Relaxed crystal structures

ReNCl4 (I4), relaxed in rev-vdW-DF2:
{"group": "I4", "cell": {"a": 8.254, "c": 3.984}, "sites": [["Re", "2a", 0, 0, 0], ["N", "2a", 0, 0, 0.4238], ["Cl", "8c", 0.0763, 0.7348, 0.9149]]}

CsReCl4 (P4/mmm), relaxed in rev-vdW-DF2:
{"group": "P4/mmm", "cell": {"a": 7.871, "c": 7.366}, "sites": [["Re", "2g", 0, 0, 0.1509], ["Cs", "2e", 0, 0.5, 0.5], ["Cl", "8r", 0.205, 0.205, 0.2214]]}

K2ReNCl4 (P4mm), relaxed in rev-vdW-DF2:
{"group": "P4mm", "cell": {"a": 7.102, "c": 3.994}, "sites": [["Re", "1a", 0, 0, 0], ["N", "1a", 0, 0, 0.4244], ["Cl", "4d", 0.2387, 0.2387, 0.9123], ["K", "2c", 0.5, 0, 0.4097]]}

Tl2ReNCl4 (P4mm), relaxed in rev-vdW-DF2:
{"group": "P4mm", "cell": {"a": 7.294, "c": 4.022}, "sites": [["Re", "1a", 0, 0, 0], ["N", "1a", 0, 0, 0.4211], ["Cl", "4d", 0.232, 0.232, 0.9119], ["Tl", "2c", 0.5, 0, 0.4149]]}

K3ReNCl5 (P1), relaxed in rev-vdW-DF2:
{"group": "P1", "cell": {"a": 8.03, "b": 8.135, "c": 3.967, "alpha": 89.99, "beta": 90.26, "gamma": 86.68}, "sites": [["Re", "1a", 0, 0, 0], ["N", "1a", -0.0006, 0.005, 0.4272], ["Cl", "1a", 0.2872, 0.0744, 0.9202], ["Cl", "1a", 0.9084, 0.2887, 0.9139], ["Cl", "1a", 0.7139, 0.9258, 0.9155], ["Cl", "1a", 0.0959, 0.7186, 0.9145], ["Cl", "1a", 0.4646, 0.4778, 0.9106], ["K", "1a", 0.43, 0.7752, 0.4122], ["K", "1a", 0.17, 0.4023, 0.4131], ["K", "1a", 0.6246, 0.2254, 0.4109]]}

Rb3ReNCl5 (P1), relaxed in rev-vdW-DF2:
{"group": "P1", "cell": {"a": 8.164, "b": 8.542, "c": 4.041, "alpha": 90.05, "beta": 90.15, "gamma": 86.03}, "sites": [["Re", "1a", 0, 0, 0], ["N", "1a", 0.0002, 0.0038, 0.4181], ["Cl", "1a", 0.2782, 0.0813, 0.9156], ["Cl", "1a", 0.8968, 0.2714, 0.9108], ["Cl", "1a", 0.7248, 0.9172, 0.9128], ["Cl", "1a", 0.1032, 0.7334, 0.9109], ["Cl", "1a", 0.4588, 0.4781, 0.9085], ["Rb", "1a", 0.4345, 0.7763, 0.4097], ["Rb", "1a", 0.1515, 0.4155, 0.4094], ["Rb", "1a", 0.6017, 0.2112, 0.4087]]}

Na2ReNCl4 (Imm2), relaxed in rev-vdW-DF2:
{"group": "Imm2", "cell": {"a": 13.15, "b": 7.416, "c": 3.973}, "sites": [["Re", "2a", 0, 0, 0], ["N", "2a", 0, 0, 0.4267], ["Cl", "8e", 0.1314, 0.2227, 0.9122], ["Na", "4c", 0.2218, 0, 0.4202]]}

Na2ReNCl4 (P4mm), relaxed in rev-vdW-DF2:
{"group": "P4mm", "cell": {"a": 6.825, "c": 3.881}, "sites": [["Re", "1a", 0, 0, 0], ["N", "1a", 0, 0, 0.438], ["Cl", "4d", 0.2474, 0.2474, 0.914], ["Na", "2c", 0.5, 0, 0.4181]]}

GaReNCl7 (Cm), relaxed in rev-vdW-DF2:
{"group": "Cm", "cell": {"a": 6.922, "b": 10.27, "c": 7.491, "beta": 103.28}, "sites": [["Ga", "2a", 0, 0, 0], ["Re", "2a", 0.1542, 0, 0.5577], ["N", "2a", 0.0938, 0, 0.7624], ["Cl", "2a", 0.2839, 0, 0.2084], ["Cl", "2a", 0.4895, 0, 0.6568], ["Cl", "2a", 0.8403, 0, 0.3691], ["Cl", "4b", 0.1598, 0.2189, 0.5036], ["Cl", "4b", 0.3441, 0.3169, 0.9774]]}

Tl2ReNCl4 (P4mm), relaxed in r2SCAN:
{"group": "P4mm", "cell": {"a": 7.362, "c": 4.037}, "sites": [["Re", "1a", 0, 0, 0], ["N", "1a", 0, 0, 0.4143], ["Cl", "4d", 0.2293, 0.2293, 0.9102], ["Tl", "2c", 0.5, 0, 0.4127]]}
